Relaxed structures: GaAs0.9375Sb0.0625/AlAs on GaAs0.9375P0.0625(001)

Each layer is strained to the substrate's lattice, and an alloy is one quasirandom cell.

Bulk GaAs0.9375Sb0.0625, strained in its (001) plane (GaAs0.9375Sb0.0625), relaxed in r2SCAN+rVV10:
{"group": "P-4m2", "cell": {"a": 7.973, "c": 11.432}, "sites": [["As", "1a", 0, 0, 0], ["As", "1b", 0.5, 0.5, 0], ["As", "1c", 0.5, 0.5, 0.5], ["As", "2g", 0, 0.5, 0.0001], ["As", "2g", 0, 0.5, 0.5004], ["As", "8l", 0.2519, 0.2522, 0.2477], ["Ga", "4j", 0, 0.25, 0.1248], ["Ga", "4j", 0, 0.2608, 0.632], ["Ga", "4k", 0.2504, 0.5, 0.3752], ["Ga", "4k", 0.2518, 0.5, 0.8771], ["Sb", "1d", 0, 0, 0.5]]}

A superlattice of the two layers (24 Al, 47 As, 24 Ga and 1 Sb atoms), relaxed in r2SCAN:
96
Lattice="7.9733 0 0 0 7.9733 0 0 0 34.2219" pbc="T T T"
Ga 0 3.988 0.734
Ga 3.987 3.991 0.727
Ga 0 7.972 0.734
Ga 3.987 7.969 0.727
As 1.997 3.991 2.15
As 5.976 3.991 2.15
As 1.997 7.969 2.15
As 5.976 7.969 2.15
Ga 2.004 1.993 3.559
Ga 5.97 1.993 3.559
Ga 1.994 5.98 3.578
Ga 5.979 5.98 3.578
As 0 1.993 4.952
As 3.987 1.993 4.998
As 0 5.98 4.999
As 3.987 5.98 5.005
Ga 0 0.026 6.389
Ga 3.987 0.001 6.426
Ga 0 3.961 6.389
Ga 3.987 3.985 6.426
As 1.974 0.021 7.828
As 5.999 0.021 7.828
As 1.974 3.966 7.828
As 5.999 3.966 7.828
Ga 1.906 5.98 9.204
Ga 6.068 5.98 9.204
Ga 1.99 1.993 9.29
Ga 5.984 1.993 9.29
As 0 1.993 10.718
As 3.987 1.993 10.722
As 0 5.98 10.713
Sb 3.987 5.98 10.719
Ga 0 0.004 12.146
Ga 0 3.983 12.146
Ga 3.987 0.089 12.232
Ga 3.987 3.897 12.232
As 1.972 0.02 13.608
As 6.001 0.02 13.608
As 1.972 3.966 13.608
As 6.001 3.966 13.608
Ga 1.966 1.993 15.048
Ga 6.008 1.993 15.048
Ga 1.993 5.98 15.007
Ga 5.981 5.98 15.007
As 3.987 1.993 16.442
As 0 5.98 16.441
As 3.987 5.98 16.435
As 0 1.993 16.494
Al 0 4 17.88
Al 3.987 3.988 17.86
Al 0 7.96 17.88
Al 3.987 7.972 17.86
As 1.999 3.991 19.294
As 5.975 3.991 19.294
As 1.999 7.969 19.294
As 5.975 7.969 19.294
Al 1.995 1.993 20.713
Al 5.978 1.993 20.713
Al 1.998 5.98 20.722
Al 5.975 5.98 20.722
As 0 1.993 22.136
As 3.987 1.993 22.14
As 0 5.98 22.14
As 3.987 5.98 22.149
Al 0 0.001 23.563
Al 3.987 0.002 23.567
Al 0 3.986 23.563
Al 3.987 3.985 23.567
As 1.992 0.001 24.989
As 5.981 0.001 24.989
As 1.992 3.986 24.989
As 5.981 3.986 24.989
Al 1.993 1.993 26.413
Al 5.981 1.993 26.413
Al 1.993 5.98 26.412
Al 5.98 5.98 26.412
As 0 1.993 27.837
As 3.987 1.993 27.836
As 0 5.98 27.836
As 3.987 5.98 27.836
Al 0 0 29.26
Al 3.987 0.001 29.26
Al 0 3.987 29.26
Al 3.987 3.986 29.26
As 1.993 0.001 30.684
As 5.98 0.001 30.684
As 1.993 3.986 30.684
As 5.98 3.986 30.684
Al 1.993 1.993 32.11
Al 5.981 1.993 32.11
Al 1.993 5.98 32.107
Al 5.98 5.98 32.107
As 0 1.993 33.531
As 3.987 1.993 33.527
As 0 5.98 33.527
As 3.987 5.98 33.522
